Relaxed surfaces of CsB24Ti24N8O8 (P-6m2)

Miller indices refer to the conventional cell with roughly a = 6.0 Å, c = 21.6 Å. A slab's termination, or an adsorbate's site, needn't be the most stable one. Unless it was free, the lattice is the bulk crystal's, which may come from another functional.

A (10-13) slab (72 B, 3 Cs, 24 N, 24 O and 72 Ti atoms), relaxed in r2SCAN+rVV10 with the first 67 atoms held:
195
Lattice="6.0003 0 0 3.0002 26.7035 0 0 0 29.037" pbc="T T F"
N 1.496 8.092 12.409
N 4.505 8.092 12.409
B 3 19.212 12.94
B 6 19.212 12.94
Ti 1.508 6.137 13.134
Ti 4.493 6.137 13.134
O 3 25.318 13.065
O 6 25.324 13.078
B 4.5 15.074 13.166
B 7.5 15.074 13.166
Ti 4.499 21.032 13.183
Ti 7.501 21.032 13.183
N 3 22.561 13.221
N 6 22.56 13.214
Ti 4.493 24.017 13.19
Ti 7.508 24.017 13.19
B 3 10.937 13.391
B 6 10.937 13.391
Ti 3 16.89 13.404
Ti 6 16.889 13.404
Ti 1.5 12.754 13.631
Ti 4.5 12.754 13.631
B 4.5 18.681 13.626
B 7.5 18.681 13.626
Ti 3 8.615 13.855
Ti 6 8.612 13.851
B 3 14.569 13.869
B 6 14.569 13.869
O 1.494 4.317 13.96
O 4.507 4.317 13.96
B 1.5 10.456 14.112
B 4.5 10.456 14.112
N 3 6.571 14.525
N 6 6.578 14.524
B 4.5 17.695 15.05
B 7.5 17.695 15.05
Ti 3 4.581 15.221
O 4.507 23.814 15.178
O 7.494 23.814 15.178
Ti 6 4.612 15.254
B 3 13.558 15.275
B 6 13.558 15.275
Ti 3 19.516 15.291
Ti 6 19.512 15.29
N 4.496 21.048 15.325
N 7.505 21.048 15.325
Ti 3 22.535 15.33
Ti 6 22.493 15.31
B 1.5 9.42 15.501
B 4.5 9.42 15.501
Ti 4.5 15.373 15.514
Ti 7.5 15.373 15.514
Ti 3 11.237 15.74
Ti 6 11.237 15.74
B 3 17.165 15.735
B 6 17.165 15.735
Ti 1.501 7.094 15.962
Ti 4.499 7.094 15.962
B 1.5 13.052 15.978
B 4.5 13.052 15.978
Cs 6 26.404 15.978
O 3 2.794 16.078
O 6 2.808 16.08
B 3 8.94 16.221
B 6 8.939 16.221
N 1.504 5.059 16.628
N 4.496 5.059 16.628
N 1.5 11.066 8.394
O 3 1.274 8.596
O 6 1.35 8.756
B 3 22.296 8.779
B 6 22.296 8.784
Ti 1.497 0.276 9.031
Ti 4.503 0.276 9.032
Ti 1.5 9.324 9.025
B 4.5 18.22 8.993
B 7.5 18.219 8.998
Ti 4.501 23.991 9.049
Ti 7.5 23.99 9.049
N 3 25.445 8.961
N 6.001 25.418 8.999
Ti 4.499 9.15 9.137
B 2.997 14.129 9.24
B 6.003 14.129 9.239
Ti 3 19.912 9.205
Ti 6 19.912 9.204
B 4.5 21.672 9.233
B 7.501 21.671 9.23
Ti 4.5 15.787 9.424
Ti 7.5 15.801 9.424
B 3.002 17.62 9.504
B 5.999 17.62 9.503
Ti 2.938 11.669 9.591
Ti 6.062 11.668 9.592
O 4.499 7.369 9.725
B 4.5 13.488 9.715
O 1.5 7.35 9.752
B 7.5 13.579 9.829
N 2.999 9.63 10.317
N 6.001 9.63 10.316
B 4.5 20.708 10.79
B 7.5 20.709 10.79
O 1.499 0.127 10.891
O 4.501 0.126 10.891
Ti 2.969 7.611 11.015
Ti 6.029 7.615 11.015
B 3 16.602 11.013
B 6 16.602 11.013
Ti 3.001 22.505 11.112
Ti 6 22.507 11.114
N 4.504 24.019 11.09
N 7.497 24.018 11.09
Ti 3.001 25.432 11.083
Ti 6 25.458 11.092
B 1.5 12.473 11.239
B 4.5 12.469 11.229
Ti 4.499 18.405 11.307
Ti 7.501 18.41 11.31
Ti 2.999 14.285 11.539
Ti 6.002 14.284 11.539
B 3 20.183 11.497
B 6.001 20.182 11.497
Cs 6.003 2.78 11.671
B 4.5 16.088 11.731
B 7.5 16.095 11.736
Ti 1.5 10.133 11.752
Ti 4.5 10.153 11.759
O 2.999 5.83 11.869
O 6.002 5.821 11.866
B 3.006 11.987 11.979
B 5.995 11.987 11.98
B 3 16.155 17.165
B 6.001 16.155 17.165
O 3.009 22.29 17.323
O 5.994 22.29 17.321
Ti 4.475 3.033 17.357
Ti 1.511 3.108 17.365
B 1.501 12.041 17.414
B 4.5 12.042 17.415
Ti 4.501 17.948 17.38
Ti 7.501 17.954 17.381
N 2.993 19.501 17.422
N 6.009 19.501 17.42
Ti 4.501 20.954 17.415
Ti 7.501 21.032 17.463
B 3.002 7.918 17.635
B 6.001 7.915 17.634
Ti 3 13.846 17.614
Ti 6 13.846 17.614
Ti 1.499 9.729 17.839
Ti 4.502 9.728 17.836
B 4.5 15.625 17.864
B 7.501 15.624 17.863
Ti 3.004 5.636 18.023
Ti 6.001 5.625 18.02
B 3 11.537 18.144
B 6.001 11.537 18.143
O 1.476 1.318 18.206
O 4.483 1.347 18.179
B 1.5 7.441 18.378
B 4.502 7.444 18.379
N 6.004 3.608 18.742
N 3.003 3.654 18.7
B 4.501 14.664 19.419
B 7.501 14.664 19.419
Ti 3 16.495 19.413
Ti 6.001 16.495 19.413
Ti 3.003 19.353 19.367
Ti 5.999 19.352 19.367
O 4.502 20.716 19.403
O 7.5 20.713 19.4
Ti 6.063 1.828 19.527
Ti 2.976 1.336 19.624
N 4.501 17.965 19.598
N 7.501 17.966 19.597
Cs 4.599 23.954 19.562
B 3.001 10.524 19.655
B 6.001 10.523 19.652
Ti 1.5 12.368 19.719
Ti 4.502 12.368 19.719
B 1.502 6.394 19.848
B 4.504 6.405 19.868
Ti 6.005 8.23 19.945
B 3 14.077 19.931
B 6.001 14.077 19.931
Ti 3.002 8.238 19.95
O 5.984 26.408 20.02
Ti 1.536 4.1 20.14
Ti 4.467 4.121 20.106
B 1.501 9.932 20.162
B 4.502 9.93 20.16
B 6.002 5.84 20.378
B 3.01 5.855 20.388
O 4.489 2.239 20.628
N 1.459 2.264 20.674

A (10-10) slab (48 B, 2 Cs, 16 N, 16 O and 48 Ti atoms), relaxed in r2SCAN+rVV10 with the first 55 atoms held:
130
Lattice="6.0003 0 0 0 21.6806 0 0 0 28.5051" pbc="T T F"
B 1.5 0 12.52
B 4.5 0 12.52
B 1.5 3.197 12.52
B 4.5 3.197 12.52
N 1.496 6.111 12.518
N 4.505 6.111 12.518
N 1.496 15.57 12.518
N 4.505 15.57 12.518
B 1.5 18.483 12.52
B 4.5 18.483 12.52
Ti 0 1.613 13.386
Ti 3 1.613 13.386
Ti 0 4.847 13.385
Ti 3 4.843 13.386
O 0 8.27 13.394
O 3 8.258 13.386
O 0 13.41 13.394
O 3 13.422 13.386
Ti 0 16.834 13.385
Ti 3 16.838 13.386
Ti 0 20.068 13.386
Ti 3 20.068 13.386
Ti 1.508 7.275 14.248
Ti 4.493 7.275 14.248
Ti 1.508 14.405 14.248
Ti 4.493 14.405 14.248
B 1.5 0 14.253
B 4.5 0 14.253
B 1.5 3.227 14.253
B 4.5 3.227 14.253
B 1.5 18.453 14.253
B 4.5 18.453 14.253
B 0 0 15.119
B 3 0 15.119
B 0 3.197 15.119
B 3 3.197 15.118
N 0 6.106 15.119
N 3 6.111 15.124
Cs 0 10.84 15.119
N 0 15.575 15.119
N 3 15.57 15.124
B 0 18.483 15.119
B 3 18.483 15.118
Ti 1.5 1.613 15.985
Ti 4.5 1.613 15.985
Ti 1.501 4.847 15.985
Ti 4.499 4.847 15.985
O 1.494 8.27 15.981
O 4.507 8.27 15.981
O 1.494 13.41 15.981
O 4.507 13.41 15.981
Ti 1.501 16.834 15.985
Ti 4.499 16.834 15.985
Ti 1.5 20.068 15.985
Ti 4.5 20.068 15.985
O 0 7.787 8.173
O 0 13.894 8.173
O 3 7.999 8.284
O 3 13.681 8.284
Ti 1.507 7.271 9.126
Ti 4.493 7.271 9.126
Ti 1.507 14.41 9.126
Ti 4.493 14.41 9.126
Cs 3 10.84 9.707
N 0 5.977 10.033
N 3 5.969 9.958
N 0 15.703 10.033
N 3 15.711 9.958
O 1.501 8.267 10.708
O 4.5 8.267 10.708
O 1.501 13.413 10.708
O 4.5 13.413 10.708
Ti 1.5 1.595 10.901
Ti 4.5 1.595 10.901
Ti 1.5 4.902 10.877
Ti 4.501 4.902 10.877
Ti 1.5 16.778 10.877
Ti 4.501 16.778 10.877
Ti 1.5 20.086 10.901
Ti 4.5 20.086 10.901
B 0 0 11.622
B 3 0 11.623
B 0 3.208 11.613
B 3 3.203 11.619
B 0 18.472 11.613
B 3 18.477 11.619
Ti 3 7.245 11.697
Ti 0 7.282 11.686
Ti 0 14.399 11.686
Ti 3 14.435 11.697
Ti 0 7.153 16.754
Ti 3 7.172 16.754
Ti 0 14.527 16.754
Ti 3 14.508 16.754
B 0 0 16.89
B 3 0 16.89
B 0 3.244 16.864
B 3 3.244 16.864
B 0 18.437 16.864
B 3 18.437 16.864
B 1.5 3.248 17.74
B 4.5 3.248 17.74
B 1.5 18.433 17.74
B 4.5 18.433 17.74
B 1.5 0 17.771
B 4.5 0 17.771
N 1.501 6.193 17.765
N 4.499 6.193 17.765
N 1.501 15.488 17.765
N 4.499 15.488 17.765
Ti 0 4.929 18.445
Ti 3 4.932 18.443
Ti 3 16.749 18.443
Ti 0 16.751 18.445
Ti 0 1.652 18.613
Ti 3 1.652 18.612
Ti 0 20.029 18.613
Ti 3 20.028 18.612
B 1.5 3.373 19.537
B 4.5 3.373 19.537
B 1.5 18.308 19.537
B 4.5 18.308 19.537
B 1.5 0 19.569
B 4.5 0 19.569
B 0 0 20.124
B 3 0 20.124
B 0 3.357 20.059
B 3 3.358 20.058
B 0 18.323 20.059
B 3 18.323 20.058

A (20-23) slab (120 B, 5 Cs, 40 N, 40 O and 120 Ti atoms), relaxed in r2SCAN+rVV10 with the first 217 atoms held:
325
Lattice="6.0003 0 0 3.0002 46.0783 0 0 0 33.0367" pbc="T T F"
Ti 3 1.627 12.63
Ti 6 1.631 12.63
B 1.5 19.523 12.622
B 4.5 19.523 12.622
Ti 4.499 24.67 12.632
Ti 7.501 24.67 12.632
Ti 3 17.712 12.891
Ti 6 17.712 12.891
B 3 22.853 12.899
B 6 22.853 12.898
Ti 4.5 40.751 12.891
Ti 7.5 40.751 12.891
B 4.5 45.892 12.898
B 7.5 45.892 12.898
N 3 12.898 13.001
N 6 12.892 13.004
N 4.505 35.934 12.997
N 7.496 35.934 12.997
O 1.507 10.57 13.08
O 4.494 10.57 13.08
O 3 33.619 13.088
O 6 33.605 13.091
B 1.5 15.9 13.16
B 4.5 15.9 13.16
B 3 38.939 13.16
B 6 38.939 13.16
B 1.5 22.532 13.703
B 4.5 22.532 13.703
B 3 45.571 13.703
B 6 45.571 13.703
O 3 4.841 13.785
O 6 4.85 13.797
O 4.507 27.893 13.786
O 7.494 27.893 13.786
Cs 6 30.603 13.844
B 3 15.635 13.985
B 6 15.636 13.985
Ti 3 20.748 13.982
Ti 6 20.748 13.982
B 4.5 38.675 13.985
B 7.501 38.675 13.985
Ti 4.5 43.787 13.982
Ti 7.5 43.787 13.982
Ti 3 11.209 14.243
Ti 6 11.169 14.22
Ti 1.499 13.79 14.242
Ti 4.501 13.79 14.242
Ti 4.493 34.252 14.231
Ti 7.508 34.252 14.231
Ti 3 36.833 14.243
Ti 6 36.829 14.241
Ti 1.508 3.624 14.264
Ti 4.493 3.624 14.264
B 1.5 18.937 14.252
B 4.5 18.937 14.252
Ti 3 26.705 14.283
Ti 6 26.659 14.276
B 3 41.976 14.252
B 6 41.976 14.252
N 3 2.232 14.694
N 6 2.229 14.687
N 4.496 25.274 14.687
N 7.505 25.274 14.687
Ti 1.501 0.752 15.077
Ti 4.499 0.752 15.077
B 3 18.644 15.067
B 6 18.644 15.067
Ti 3 23.791 15.075
Ti 6 23.787 15.075
B 4.5 41.683 15.067
B 7.5 41.683 15.067
Ti 1.5 16.833 15.336
Ti 4.5 16.833 15.336
B 1.5 21.974 15.343
B 4.5 21.974 15.343
Ti 3 39.872 15.336
Ti 6 39.872 15.336
B 3 45.013 15.343
B 6 45.013 15.344
N 1.496 12.015 15.442
N 4.505 12.015 15.442
N 3 35.052 15.449
N 6 35.059 15.446
O 3 9.701 15.533
O 6 9.687 15.536
O 4.507 32.73 15.525
O 7.494 32.73 15.525
B 3 15.021 15.605
B 6 15.021 15.605
B 4.5 38.06 15.605
B 7.5 38.06 15.605
B 3 21.653 16.148
B 6 21.653 16.148
B 4.5 44.692 16.148
B 7.501 44.692 16.148
O 1.494 3.975 16.231
O 4.507 3.975 16.231
O 3 27.01 16.242
O 6 27.001 16.23
Cs 6 6.685 16.289
B 1.5 14.756 16.43
B 4.5 14.756 16.43
Ti 1.5 19.869 16.427
Ti 4.5 19.869 16.427
B 3 37.796 16.43
B 6 37.795 16.43
Ti 3 42.908 16.427
Ti 6 42.908 16.427
Ti 6 2.741 16.721
Ti 3 2.786 16.728
Ti 1.508 10.334 16.676
Ti 4.493 10.334 16.676
Ti 3 12.915 16.688
Ti 6 12.911 16.686
B 3 18.058 16.697
B 6 18.058 16.697
Ti 4.508 25.785 16.709
Ti 7.493 25.785 16.709
Ti 3 33.33 16.665
Ti 6 33.369 16.688
Ti 4.499 35.95 16.687
Ti 7.501 35.95 16.687
B 4.5 41.097 16.697
B 7.5 41.097 16.697
N 1.504 1.356 17.132
N 4.496 1.356 17.132
N 3 24.389 17.132
N 6 24.393 17.139
B 1.5 17.765 17.512
B 4.5 17.765 17.512
Ti 1.499 22.912 17.522
Ti 4.501 22.912 17.522
B 3 40.804 17.512
B 6 40.804 17.512
Ti 3 45.947 17.52
Ti 6 45.951 17.52
Ti 3 15.954 17.781
Ti 6 15.954 17.781
B 3 21.095 17.788
B 6 21.095 17.789
Ti 4.5 38.993 17.781
Ti 7.501 38.993 17.781
B 4.5 44.134 17.788
B 7.5 44.134 17.788
N 3 11.134 17.894
N 6 11.14 17.891
N 4.496 34.176 17.887
N 7.505 34.176 17.887
O 1.494 8.812 17.97
O 4.507 8.812 17.97
B 1.5 14.142 18.05
B 4.5 14.142 18.05
O 3 31.847 17.981
O 6 31.861 17.978
B 3 37.181 18.05
B 6 37.181 18.05
B 1.5 20.773 18.593
B 4.5 20.773 18.593
B 3 43.813 18.593
B 6 43.813 18.593
O 3 3.092 18.687
O 6 3.083 18.675
O 4.494 26.135 18.676
O 7.507 26.135 18.676
Cs 3 28.845 18.734
B 3 13.877 18.875
B 6 13.877 18.875
Ti 3 18.99 18.872
Ti 6 18.99 18.872
B 4.5 36.917 18.875
B 7.5 36.917 18.875
Ti 4.5 42.029 18.872
Ti 7.501 42.029 18.872
Ti 3 9.411 19.11
Ti 6 9.451 19.133
Ti 1.501 12.032 19.132
Ti 4.499 12.032 19.132
B 1.5 17.179 19.142
B 4.5 17.179 19.142
Ti 4.508 32.494 19.121
Ti 7.493 32.494 19.121
Ti 3 35.071 19.131
Ti 6 35.075 19.133
B 3 40.218 19.142
B 6 40.218 19.142
Ti 1.493 1.866 19.154
Ti 4.508 1.866 19.154
Ti 3 24.901 19.166
Ti 6 24.947 19.173
N 3 0.471 19.577
N 6 0.474 19.584
N 4.505 23.516 19.577
N 7.496 23.516 19.577
B 3 16.886 19.957
B 6 16.886 19.957
Ti 3 22.029 19.965
Ti 6 22.033 19.965
B 4.5 39.925 19.957
B 7.501 39.925 19.957
Ti 4.499 45.072 19.967
Ti 7.501 45.072 19.967
Ti 1.5 15.075 20.226
Ti 4.5 15.075 20.226
B 1.5 20.216 20.234
B 4.5 20.216 20.234
Ti 3 38.114 20.226
Ti 6 38.114 20.226
B 3 43.255 20.234
B 6 43.255 20.233
N 1.504 10.257 20.332
N 4.496 10.257 20.332
N 3 33.301 20.336
N 6 33.294 20.339
B 3 13.263 20.495
B 6 13.263 20.495
B 4.5 36.302 20.495
B 7.5 36.302 20.495
O 1.502 12.55 8.331
O 4.498 12.55 8.331
O 6 35.769 8.347
O 3 35.539 8.38
O 4.491 29.367 8.859
O 7.51 29.367 8.859
Cs 3 32.146 9.141
Ti 3 12.8 9.376
Ti 6 12.804 9.373
Ti 4.491 35.949 9.412
Ti 7.509 35.949 9.412
Ti 3 28.373 9.487
Ti 6 28.452 9.48
N 4.501 26.917 9.806
N 7.5 26.917 9.806
Ti 3 25.507 10.267
Ti 6 25.519 10.264
B 4.501 23.805 10.484
B 7.5 23.805 10.484
O 3 11.391 10.623
O 6 11.409 10.621
N 1.502 13.711 10.641
N 4.499 13.711 10.641
O 4.499 34.494 10.583
O 7.502 34.494 10.583
N 3 36.908 10.635
N 6 36.884 10.697
B 3 16.715 10.927
B 6 16.713 10.927
B 3 23.325 11.106
B 6 23.327 11.106
O 1.509 5.494 11.322
O 4.491 5.494 11.322
O 3 28.75 11.303
O 6 28.765 11.314
Cs 3 8.329 11.436
B 1.5 16.541 11.44
B 4.5 16.541 11.44
Ti 1.5 21.605 11.586
Ti 4.501 21.605 11.586
Ti 1.494 12.097 11.818
Ti 4.507 12.097 11.818
Ti 3 14.616 11.767
Ti 6 14.617 11.768
Ti 4.497 27.458 11.834
Ti 7.504 27.458 11.834
Ti 6 35.118 11.829
Ti 3 4.498 11.922
Ti 6 4.557 11.919
B 3 19.903 11.857
B 6 19.903 11.857
Ti 3 35.148 11.85
Ti 4.502 37.625 11.86
Ti 7.498 37.625 11.86
N 1.499 3.026 12.219
N 4.502 3.026 12.219
N 3 26.102 12.236
N 6 26.1 12.229
B 3 19.913 21.049
B 6 19.914 21.049
B 4.5 42.879 20.991
B 7.5 42.879 20.991
O 3 25.218 21.125
O 6 25.218 21.127
B 1.5 12.979 21.334
B 4.5 12.979 21.334
Ti 1.5 18.135 21.303
Ti 4.5 18.135 21.303
B 3 36.022 21.348
B 6 36.022 21.348
Ti 3 41.174 21.268
Ti 6 41.174 21.267
Ti 3 11.163 21.403
Ti 6 11.168 21.408
Ti 4.5 34.218 21.374
Ti 7.501 34.218 21.374
Ti 4.499 23.927 21.487
Ti 7.502 23.927 21.487
B 3 16.327 21.619
B 6 16.327 21.619
B 4.5 39.385 21.706
B 7.5 39.385 21.706
N 3 22.651 22.088
N 6 22.651 22.087
Ti 1.5 21.188 22.299
Ti 4.5 21.188 22.299
B 3 38.958 22.378
B 6 38.958 22.377
B 1.5 16.057 22.464
B 4.5 16.057 22.464
Ti 4.501 37.304 22.575
Ti 7.5 37.304 22.575
Ti 3 14.208 22.691
Ti 6 14.208 22.691
B 3 19.449 22.796
B 6 19.449 22.796
B 1.5 12.259 22.976
B 4.5 12.259 22.976
B 3 12.105 23.471
B 6 12.108 23.473
B 1.5 19.049 23.456
B 4.5 19.049 23.456
Ti 3 17.381 23.729
Ti 6 17.381 23.729
B 1.5 15.511 24.183
B 4.5 15.511 24.183
B 3 15.273 24.654
B 6 15.272 24.654

A (11-21) slab (96 B, 4 Cs, 32 N, 32 O and 96 Ti atoms), relaxed in r2SCAN+rVV10 with the first 102 atoms held:
260
Lattice="10.3929 0 0 5.1965 21.8872 0 0 0 29.0552" pbc="T T F"
B 5.196 21.065 12.296
B 8.661 21.065 12.296
B 10.393 21.065 12.296
B 13.857 21.065 12.296
Ti 1.732 0.775 12.517
Ti 6.929 0.775 12.517
O 4.334 12.668 12.641
B 5.197 2.344 12.734
B 10.393 2.345 12.734
B 3.464 2.375 12.738
B 8.661 2.374 12.738
O 9.531 12.666 12.654
Ti 6.067 13.652 12.792
Ti 11.263 13.654 12.777
N 7.797 14.807 12.94
N 12.994 14.805 12.948
Ti 1.733 3.979 12.96
Ti 6.929 3.974 12.959
N 5.191 5.23 13.133
N 10.393 5.225 13.132
Ti 4.33 16.058 13.118
Ti 9.526 16.058 13.116
Ti 3.464 6.429 13.299
Ti 8.652 6.384 13.293
B 6.063 17.662 13.339
B 7.795 17.692 13.343
B 11.259 17.662 13.339
B 12.991 17.692 13.343
O 6.929 7.358 13.427
O 12.118 7.37 13.429
Ti 9.527 19.261 13.56
Ti 14.723 19.261 13.56
Cs 10.393 9.915 13.781
B 6.063 20.859 13.781
B 7.795 20.859 13.781
B 11.259 20.859 13.781
B 12.991 20.859 13.782
Ti 4.33 0.569 14.002
Ti 9.527 0.569 14.003
O 6.929 12.473 14.135
O 12.118 12.461 14.134
B 2.598 2.139 14.22
B 7.795 2.139 14.22
B 0.866 2.169 14.224
B 6.063 2.169 14.224
Ti 3.464 13.402 14.264
Ti 8.652 13.447 14.27
Ti 4.33 3.773 14.445
Ti 9.526 3.773 14.447
N 5.191 14.6 14.43
N 10.393 14.605 14.43
N 2.601 5.025 14.615
N 7.797 5.024 14.623
Ti 6.929 15.857 14.604
Ti 12.126 15.852 14.603
Ti 6.067 6.179 14.771
Ti 11.263 6.177 14.786
B 5.197 17.487 14.829
B 8.661 17.456 14.825
B 10.393 17.486 14.829
B 13.857 17.456 14.825
O 4.334 7.163 14.922
O 9.531 7.165 14.909
Ti 6.929 19.056 15.046
Ti 12.125 19.056 15.046
B 5.196 20.653 15.267
B 8.661 20.653 15.267
B 10.393 20.653 15.267
B 13.857 20.653 15.267
Ti 1.732 0.364 15.488
Ti 6.929 0.364 15.488
O 4.334 12.255 15.626
O 9.531 12.256 15.613
B 5.196 1.933 15.706
B 10.393 1.933 15.706
B 3.464 1.963 15.71
B 8.661 1.963 15.71
Ti 6.067 13.242 15.749
Ti 11.263 13.24 15.763
Ti 1.732 3.563 15.931
Ti 6.93 3.567 15.932
N 7.797 14.394 15.92
N 12.994 14.395 15.911
N 5.196 4.814 16.104
N 10.388 4.819 16.105
Ti 4.33 15.647 16.088
Ti 9.526 15.647 16.09
Ti 3.456 5.973 16.265
Ti 8.661 6.017 16.271
B 6.063 17.251 16.311
B 7.795 17.281 16.315
B 11.259 17.251 16.311
B 12.991 17.281 16.315
O 1.732 6.946 16.399
O 6.921 6.958 16.401
Ti 9.527 18.85 16.532
Ti 14.723 18.85 16.532
Cs 5.196 9.504 16.753
B 6.063 20.448 16.753
B 7.795 20.448 16.753
B 11.259 20.448 16.753
B 12.991 20.448 16.753
O 7.222 13.361 8.171
O 12.432 13.36 8.157
Ti 3.664 14.236 8.58
Ti 8.857 14.237 8.576
N 5.242 15.383 8.588
N 10.446 15.371 8.597
Ti 6.79 16.777 8.753
Ti 11.984 16.764 8.757
B 5.143 18.329 8.895
B 8.648 18.253 8.861
B 10.339 18.326 8.897
B 13.843 18.254 8.862
Ti 6.902 19.896 9.074
Ti 12.097 19.895 9.073
B 5.154 21.485 9.311
B 8.667 21.484 9.309
B 10.351 21.486 9.31
B 13.864 21.484 9.309
Ti 1.708 1.185 9.515
Ti 6.904 1.184 9.514
Ti 11.46 13.941 9.583
Ti 6.264 13.99 9.589
O 4.47 13.039 9.706
O 9.651 13.054 9.704
B 5.142 2.741 9.767
B 10.338 2.745 9.769
B 3.45 2.823 9.757
B 8.649 2.82 9.757
N 7.833 15.267 9.915
N 13.02 15.262 9.914
Ti 6.794 4.27 10.048
Ti 1.593 4.278 10.052
Ti 4.334 16.514 10.116
Ti 9.53 16.509 10.118
N 5.226 5.645 10.248
N 10.413 5.668 10.257
B 7.776 18.143 10.348
B 12.972 18.142 10.348
O 2.016 7.713 10.399
B 6.043 18.115 10.363
B 11.24 18.112 10.363
Ti 3.625 6.73 10.54
O 7.176 7.745 10.45
Ti 9.511 19.69 10.544
Ti 14.707 19.691 10.543
Ti 8.811 6.77 10.555
B 6.051 21.279 10.772
B 7.784 21.279 10.769
B 11.247 21.279 10.772
B 12.98 21.278 10.768
Ti 4.315 0.985 10.988
Ti 9.512 0.985 10.987
Cs 5.478 10.356 11.041
B 2.583 2.526 11.22
B 7.78 2.523 11.219
B 0.85 2.554 11.238
B 6.047 2.551 11.237
O 6.945 12.906 11.17
O 12.148 12.923 11.172
Ti 4.33 4.159 11.442
Ti 9.527 4.171 11.44
Ti 3.49 13.911 11.353
Ti 8.699 13.884 11.358
N 5.199 15.046 11.49
N 10.392 15.042 11.494
N 2.617 5.41 11.585
N 7.816 5.403 11.574
Ti 6.218 6.677 11.636
Ti 11.423 6.722 11.598
Ti 6.916 16.27 11.631
Ti 12.113 16.269 11.63
B 8.65 17.878 11.846
B 13.846 17.878 11.846
O 4.436 7.622 11.942
B 5.187 17.926 11.862
B 10.383 17.925 11.862
O 9.633 7.629 11.961
Ti 6.925 19.477 12.078
Ti 12.122 19.477 12.078
Ti 4.326 0.149 16.971
Ti 9.523 0.149 16.971
O 7.024 11.996 17.104
O 12.222 11.996 17.122
B 0.854 1.745 17.203
B 2.588 1.699 17.187
B 6.051 1.747 17.203
B 7.784 1.701 17.188
Ti 4.319 3.356 17.418
Ti 9.512 3.359 17.418
Ti 3.612 12.949 17.425
Ti 8.816 12.912 17.431
N 5.215 14.227 17.471
N 10.402 14.23 17.465
N 2.609 4.573 17.563
N 7.8 4.588 17.558
Ti 6.928 15.463 17.607
Ti 12.125 15.474 17.607
Ti 6.097 5.71 17.696
Ti 11.302 5.66 17.693
B 5.182 17.104 17.829
B 8.645 17.075 17.811
B 10.377 17.104 17.83
B 13.842 17.078 17.812
O 4.349 6.729 17.871
O 9.553 6.726 17.872
Ti 6.914 18.641 18.061
Ti 12.11 18.642 18.061
Cs 11.026 9.204 18.223
B 5.185 20.235 18.28
B 8.649 20.235 18.277
B 10.381 20.235 18.28
B 13.845 20.235 18.277
Ti 6.215 12.886 18.503
Ti 11.419 12.923 18.511
Ti 6.912 21.823 18.506
Ti 12.108 21.824 18.506
O 4.596 11.882 18.595
O 9.811 11.899 18.645
B 3.445 1.511 18.687
B 5.177 1.484 18.701
B 8.641 1.512 18.687
B 10.373 1.482 18.701
N 7.824 13.968 18.792
N 13.024 13.988 18.806
Ti 1.734 3.111 18.935
Ti 6.93 3.115 18.935
Ti 4.199 15.362 19.001
Ti 9.391 15.351 18.995
N 5.226 4.364 19.136
N 10.417 4.352 19.137
O 1.853 6.588 19.333
O 7.052 6.575 19.341
B 6.05 16.807 19.293
B 11.245 16.806 19.293
B 7.74 16.885 19.282
B 12.937 16.889 19.284
Ti 8.849 5.658 19.45
Ti 3.664 5.669 19.459
Ti 9.503 18.443 19.535
Ti 14.701 18.444 19.535
B 6.069 20.03 19.74
B 7.753 20.028 19.739
B 11.265 20.03 19.739
B 12.949 20.028 19.74
Ti 9.5 21.618 19.975
Ti 14.696 21.617 19.975
B 2.543 1.299 20.155
B 7.739 1.299 20.155
B 0.85 1.37 20.19
B 6.047 1.374 20.188
Ti 4.191 2.86 20.292
Ti 9.387 2.856 20.295
N 2.645 4.255 20.455
N 7.844 4.254 20.463
Ti 6.256 5.392 20.473
Ti 11.449 5.388 20.465
O 9.83 6.311 20.846
O 4.624 6.274 20.881
